Relaxed structures: Fm-3m GeTe(100) on R3m KNO3(11-20)

6 cells of GeTe(100) on 4 of KNO3(11-20), with [03-1] along [1-100]; the film is strained by +1.9% and −4.3% in the plane and +0.2% along its normal. The learned potential PET-MAD placed the film on the substrate, for up to three pairs of terminations. DFT then relaxed up to 6 Å on each side of the interface, with the rest of the substrate held and the rest of the film rigid, and the same atoms of each slab alone.

The interface (48 Ge, 28 K, 28 N, 84 O and 48 Te atoms), relaxed in r2SCAN+rVV10:
236
Lattice="-7.0873 6.1993 0 -9.5925 -6.1993 0 0 0 56" pbc="T T F"
O -14.652 -1.621 7.205
O -10.482 -1.621 7.205
O -6.312 -1.621 7.205
O -9.229 4.579 7.205
O -9.807 -3.498 8.059
O -5.637 -3.498 8.059
N -10.502 -2.465 8.129
N -6.332 -2.465 8.129
K -12.563 0.008 8.066
K -8.393 0.008 8.066
K -4.223 0.008 8.066
K -0.053 0.008 8.066
O -8.554 2.702 8.059
O -4.384 2.702 8.059
N -9.249 3.734 8.129
N -5.079 3.734 8.129
O -11.201 -2.249 9.152
O -7.031 -2.249 9.152
O -9.948 3.95 9.152
O -5.778 3.95 9.152
O -14.733 0.816 9.717
O -10.563 0.816 9.717
O -6.393 0.816 9.717
O -2.224 0.816 9.717
K -9.02 -3.166 10.799
O -13.301 -0.415 10.78
O -9.131 -0.415 10.78
O -4.961 -0.415 10.78
O -0.791 -0.415 10.78
N -14.262 0.388 10.793
N -10.092 0.388 10.793
N -5.922 0.388 10.793
N -1.752 0.388 10.793
K -11.937 3.033 10.799
K -7.767 3.033 10.799
K -3.597 3.033 10.799
O -14.718 0.8 11.884
O -10.548 0.8 11.884
O -6.378 0.8 11.884
O -2.208 0.8 11.884
O -11.169 -2.277 12.456
O -6.999 -2.277 12.456
O -9.917 3.922 12.456
O -5.747 3.922 12.456
O -9.745 -3.523 13.549
O -5.575 -3.523 13.549
N -10.705 -2.703 13.549
N -6.535 -2.703 13.549
K -12.569 -0.068 13.549
K -8.4 -0.068 13.549
K -4.23 -0.068 13.549
O -8.493 2.677 13.549
O -4.323 2.677 13.549
N -9.452 3.496 13.549
N -5.282 3.496 13.549
K -7.147 6.131 13.549
O -11.169 -2.277 14.641
O -6.999 -2.277 14.641
O -9.917 3.922 14.641
O -5.747 3.922 14.641
O -14.713 0.823 15.175
O -10.543 0.823 15.175
O -6.373 0.823 15.175
O -2.203 0.823 15.175
K -9.026 -3.168 16.267
O -13.289 -0.423 16.267
O -9.119 -0.423 16.267
O -4.949 -0.423 16.267
O -0.779 -0.423 16.267
N -14.248 0.396 16.267
N -10.078 0.396 16.267
N -5.908 0.396 16.267
N -1.738 0.396 16.267
K -11.943 3.031 16.267
K -7.773 3.031 16.267
K -3.603 3.031 16.267
O -14.713 0.823 17.359
O -10.543 0.823 17.359
O -6.373 0.823 17.359
O -2.203 0.823 17.359
O -11.169 -2.277 17.893
O -6.999 -2.277 17.893
O -9.917 3.922 17.893
O -5.747 3.922 17.893
O -9.745 -3.523 18.985
O -5.575 -3.523 18.985
N -10.705 -2.703 18.985
N -6.535 -2.703 18.985
K -12.569 -0.068 18.985
K -8.4 -0.068 18.985
K -4.23 -0.068 18.985
O -8.493 2.677 18.985
O -4.323 2.677 18.985
N -9.452 3.496 18.985
N -5.282 3.496 18.985
K -7.147 6.131 18.985
O -11.169 -2.277 20.077
O -6.999 -2.277 20.077
O -9.917 3.922 20.077
O -5.747 3.922 20.077
O -14.709 0.813 20.635
O -10.543 0.812 20.61
O -6.378 0.817 20.605
O -2.202 0.814 20.636
K -9.036 -3.152 21.715
O -9.136 -0.407 21.727
O -4.958 -0.393 21.719
N -14.243 0.43 21.734
N -10.084 0.414 21.705
N -5.91 0.423 21.698
N -1.73 0.432 21.733
K -11.949 3.047 21.704
K -7.781 3.057 21.713
K -3.613 3.057 21.722
O -13.293 -0.388 21.761
O -0.771 -0.375 21.758
O -14.692 0.903 22.805
O -10.536 0.877 22.778
O -6.37 0.876 22.772
O -2.186 0.901 22.804
O -7.038 -2.171 23.336
O -9.953 4.002 23.298
O -5.819 4.01 23.335
O -11.245 -2.17 23.385
N -6.327 -2.39 24.349
N -9.242 3.82 24.32
N -5.066 3.832 24.326
O -9.768 -3.372 24.43
O -5.595 -3.396 24.407
N -10.481 -2.353 24.362
K -8.356 0.119 24.411
K -4.214 0.091 24.412
O -8.563 2.778 24.44
O -4.406 2.779 24.438
K -9.597 -6.066 24.481
K -12.502 0.146 24.475
O -14.554 -1.458 25.187
O -9.198 4.71 25.204
O -6.335 -1.556 25.295
O -10.41 -1.466 25.256
Te -8.619 -3.696 27.881
Te -12.576 -2.679 27.93
Te -7.81 0.478 27.948
Te -11.75 1.506 27.895
Te -3.855 -0.559 27.976
Te -6.957 4.581 27.967
Ge -6.179 -2.363 28.077
Ge -10.135 -1.384 28.095
Ge -14.089 -0.363 28.13
Ge -1.392 0.705 28.136
Ge -5.362 1.777 28.137
Ge -9.307 2.822 28.101
Ge -8.564 -3.877 30.741
Ge -12.533 -2.836 30.771
Ge -7.743 0.247 30.847
Ge -11.683 1.279 30.784
Ge -6.906 4.404 30.817
Te -6.238 -2.13 30.91
Te -10.19 -1.099 30.913
Ge -3.792 -0.772 30.852
Te -14.143 -0.051 30.898
Te -1.437 0.984 30.9
Te -5.409 2.018 30.915
Te -9.361 3.053 30.902
Te -8.601 -3.694 33.934
Te -12.562 -2.661 33.934
Ge -6.203 -2.144 33.934
Ge -10.164 -1.111 33.934
Te -3.805 -0.594 33.934
Ge -14.126 -0.078 33.934
Te -7.766 0.439 33.934
Ge -1.407 0.956 33.934
Te -11.727 1.472 33.934
Ge -5.368 1.989 33.934
Ge -9.329 3.022 33.934
Te -6.931 4.572 33.934
Ge -8.601 -3.694 36.911
Ge -12.562 -2.661 36.911
Te -6.203 -2.144 36.911
Te -10.164 -1.111 36.911
Ge -3.805 -0.594 36.911
Te -14.126 -0.078 36.911
Ge -7.766 0.439 36.911
Te -1.407 0.956 36.911
Ge -11.727 1.472 36.911
Te -5.368 1.989 36.911
Te -9.329 3.022 36.911
Ge -6.931 4.572 36.911
Te -8.601 -3.694 39.889
Te -12.562 -2.661 39.889
Ge -6.203 -2.144 39.889
Ge -10.164 -1.111 39.889
Te -3.805 -0.594 39.889
Ge -14.126 -0.078 39.889
Te -7.766 0.439 39.889
Ge -1.407 0.956 39.889
Te -11.727 1.472 39.889
Ge -5.368 1.989 39.889
Ge -9.329 3.022 39.889
Te -6.931 4.572 39.889
Ge -8.601 -3.694 42.866
Ge -12.562 -2.661 42.866
Te -6.203 -2.144 42.866
Te -10.164 -1.111 42.866
Ge -3.805 -0.594 42.866
Te -14.126 -0.078 42.866
Ge -7.766 0.439 42.866
Te -1.407 0.956 42.866
Ge -11.727 1.472 42.866
Te -5.368 1.989 42.866
Te -9.329 3.022 42.866
Ge -6.931 4.572 42.866
Te -8.573 -3.797 45.865
Te -12.535 -2.764 45.865
Te -3.777 -0.697 45.865
Te -7.738 0.336 45.865
Te -11.7 1.369 45.865
Te -6.903 4.469 45.865
Ge -6.235 -2.051 45.977
Ge -10.196 -1.018 45.977
Ge -14.157 0.015 45.977
Ge -1.439 1.049 45.977
Ge -5.4 2.082 45.977
Ge -9.361 3.115 45.977
Ge -8.645 -3.533 48.643
Ge -12.606 -2.499 48.643
Ge -3.848 -0.433 48.643
Ge -7.809 0.6 48.643
Ge -11.771 1.633 48.643
Ge -6.974 4.733 48.643
Te -6.172 -2.281 48.852
Te -10.133 -1.247 48.852
Te -14.094 -0.214 48.852
Te -1.376 0.819 48.852
Te -5.337 1.852 48.852
Te -9.298 2.886 48.852

The slab of R3m KNO3(11-20) alone (28 K, 28 N and 84 O atoms), relaxed in r2SCAN+rVV10:
140
Lattice="-7.0873 6.1993 0 -9.5925 -6.1993 0 0 0 32" pbc="T T F"
O -14.652 -1.621 6.942
O -10.482 -1.621 6.942
O -6.312 -1.621 6.942
O -9.229 4.579 6.942
O -9.807 -3.498 7.796
O -5.637 -3.498 7.796
K -12.563 0.008 7.803
K -8.393 0.008 7.803
K -4.223 0.008 7.803
K -0.053 0.008 7.803
O -8.554 2.702 7.796
O -4.384 2.702 7.796
N -10.502 -2.465 7.866
N -6.332 -2.465 7.866
N -9.249 3.734 7.866
N -5.079 3.734 7.866
O -11.201 -2.249 8.889
O -7.031 -2.249 8.889
O -9.948 3.95 8.889
O -5.778 3.95 8.889
O -14.733 0.816 9.454
O -10.563 0.816 9.454
O -6.393 0.816 9.454
O -2.224 0.816 9.454
K -9.02 -3.166 10.536
O -13.301 -0.415 10.517
O -9.131 -0.415 10.517
O -4.961 -0.415 10.517
O -0.791 -0.415 10.517
N -14.262 0.388 10.53
N -10.092 0.388 10.53
N -5.922 0.388 10.53
N -1.752 0.388 10.53
K -11.937 3.033 10.536
K -7.767 3.033 10.536
K -3.597 3.033 10.536
O -14.718 0.8 11.621
O -10.548 0.8 11.621
O -6.378 0.8 11.621
O -2.208 0.8 11.621
O -11.169 -2.277 12.193
O -6.999 -2.277 12.193
O -9.917 3.922 12.193
O -5.747 3.922 12.193
O -9.745 -3.523 13.286
O -5.575 -3.523 13.286
N -10.705 -2.703 13.286
N -6.535 -2.703 13.286
K -12.569 -0.068 13.286
K -8.4 -0.068 13.286
K -4.23 -0.068 13.286
O -8.493 2.677 13.286
O -4.323 2.677 13.286
N -9.452 3.496 13.286
N -5.282 3.496 13.286
K -7.147 6.131 13.286
O -11.169 -2.277 14.378
O -6.999 -2.277 14.378
O -9.917 3.922 14.378
O -5.747 3.922 14.378
O -14.713 0.823 14.912
O -10.543 0.823 14.912
O -6.373 0.823 14.912
O -2.203 0.823 14.912
K -9.026 -3.168 16.004
O -13.289 -0.423 16.004
O -9.119 -0.423 16.004
O -4.949 -0.423 16.004
O -0.779 -0.423 16.004
N -14.248 0.396 16.004
N -10.078 0.396 16.004
N -5.908 0.396 16.004
N -1.738 0.396 16.004
K -11.943 3.031 16.004
K -7.773 3.031 16.004
K -3.603 3.031 16.004
O -14.713 0.823 17.096
O -10.543 0.823 17.096
O -6.373 0.823 17.096
O -2.203 0.823 17.096
O -11.169 -2.277 17.63
O -6.999 -2.277 17.63
O -9.917 3.922 17.63
O -5.747 3.922 17.63
O -9.745 -3.523 18.722
O -5.575 -3.523 18.722
N -10.705 -2.703 18.722
N -6.535 -2.703 18.722
K -12.569 -0.068 18.722
K -8.4 -0.068 18.722
K -4.23 -0.068 18.722
O -8.493 2.677 18.722
O -4.323 2.677 18.722
N -9.452 3.496 18.722
N -5.282 3.496 18.722
K -7.147 6.131 18.722
O -11.169 -2.277 19.814
O -6.999 -2.277 19.814
O -9.917 3.922 19.814
O -5.747 3.922 19.814
O -14.709 0.806 20.377
O -10.54 0.806 20.377
O -6.37 0.806 20.377
O -2.199 0.806 20.377
K -9.027 -3.166 21.465
O -13.293 -0.412 21.487
O -9.123 -0.412 21.486
O -4.954 -0.412 21.487
O -0.784 -0.412 21.487
N -14.252 0.397 21.47
N -10.082 0.397 21.47
N -5.912 0.397 21.47
N -1.742 0.397 21.47
K -11.944 3.034 21.465
K -7.774 3.033 21.465
K -3.604 3.033 21.465
O -14.721 0.833 22.547
O -10.551 0.833 22.547
O -6.381 0.832 22.547
O -2.211 0.833 22.547
O -11.205 -2.232 23.103
O -7.035 -2.233 23.104
O -9.952 3.967 23.103
O -5.783 3.967 23.104
N -10.486 -2.44 24.117
N -6.316 -2.439 24.117
N -9.233 3.76 24.117
N -5.063 3.76 24.117
K -9.624 -6.17 24.191
O -9.786 -3.472 24.184
O -5.614 -3.471 24.183
K -12.541 0.03 24.191
K -8.371 0.03 24.191
K -4.201 0.03 24.191
O -8.533 2.727 24.184
O -4.362 2.728 24.184
O -14.622 -1.586 25.035
O -10.453 -1.586 25.035
O -6.283 -1.586 25.035
O -9.2 4.613 25.035

The strained slab of Fm-3m GeTe(100) alone (48 Ge and 48 Te atoms), relaxed in r2SCAN+rVV10:
96
Lattice="-7.0873 6.1993 0 -9.5925 -6.1993 0 0 0 34.56" pbc="T T F"
Te -8.61 -3.87 6.819
Te -12.572 -2.837 6.819
Te -3.814 -0.77 6.819
Te -7.775 0.262 6.819
Te -11.736 1.296 6.819
Te -6.94 4.395 6.82
Ge -6.274 -2.054 7.024
Ge -10.236 -1.02 7.024
Ge -14.197 0.014 7.024
Ge -1.479 1.047 7.024
Ge -5.441 2.08 7.024
Ge -9.401 3.114 7.024
Ge -8.673 -3.653 9.682
Ge -12.634 -2.619 9.681
Ge -3.877 -0.553 9.681
Ge -7.838 0.481 9.681
Ge -11.799 1.514 9.681
Ge -7.003 4.615 9.683
Te -6.211 -2.309 9.8
Te -10.172 -1.276 9.8
Te -14.133 -0.242 9.8
Te -1.416 0.792 9.8
Te -5.376 1.825 9.8
Te -9.337 2.858 9.8
Te -8.637 -3.771 12.819
Te -12.599 -2.738 12.819
Ge -6.239 -2.221 12.819
Ge -10.2 -1.188 12.819
Te -3.841 -0.672 12.819
Ge -14.162 -0.155 12.819
Te -7.802 0.362 12.819
Ge -1.443 0.878 12.819
Te -11.764 1.395 12.819
Ge -5.404 1.911 12.819
Ge -9.365 2.945 12.819
Te -6.967 4.495 12.819
Ge -8.637 -3.771 15.797
Ge -12.599 -2.738 15.797
Te -6.239 -2.221 15.797
Te -10.2 -1.188 15.797
Ge -3.841 -0.672 15.797
Te -14.162 -0.155 15.797
Ge -7.802 0.362 15.797
Te -1.443 0.878 15.797
Ge -11.764 1.395 15.797
Te -5.404 1.911 15.797
Te -9.365 2.945 15.797
Ge -6.967 4.495 15.797
Te -8.637 -3.771 18.774
Te -12.599 -2.738 18.774
Ge -6.239 -2.221 18.774
Ge -10.2 -1.188 18.774
Te -3.841 -0.672 18.774
Ge -14.162 -0.155 18.774
Te -7.802 0.362 18.774
Ge -1.443 0.878 18.774
Te -11.764 1.395 18.774
Ge -5.404 1.911 18.774
Ge -9.365 2.945 18.774
Te -6.967 4.495 18.774
Ge -8.637 -3.771 21.751
Ge -12.599 -2.738 21.751
Te -6.239 -2.221 21.751
Te -10.2 -1.188 21.751
Ge -3.841 -0.672 21.751
Te -14.162 -0.155 21.751
Ge -7.802 0.362 21.751
Te -1.443 0.878 21.751
Ge -11.764 1.395 21.751
Te -5.404 1.911 21.751
Te -9.365 2.945 21.751
Ge -6.967 4.495 21.751
Te -8.61 -3.874 24.75
Te -12.571 -2.841 24.75
Te -3.814 -0.775 24.75
Te -7.775 0.259 24.75
Te -11.736 1.292 24.75
Te -6.94 4.391 24.75
Ge -6.271 -2.128 24.862
Ge -10.232 -1.095 24.862
Ge -14.194 -0.062 24.862
Ge -1.475 0.971 24.862
Ge -5.436 2.004 24.862
Ge -9.397 3.038 24.862
Ge -8.681 -3.61 27.528
Ge -12.642 -2.577 27.528
Ge -3.885 -0.51 27.528
Ge -7.846 0.523 27.528
Ge -11.807 1.556 27.528
Ge -7.011 4.656 27.528
Te -6.208 -2.358 27.738
Te -10.169 -1.325 27.738
Te -14.13 -0.292 27.738
Te -1.412 0.742 27.738
Te -5.373 1.775 27.738
Te -9.334 2.808 27.738
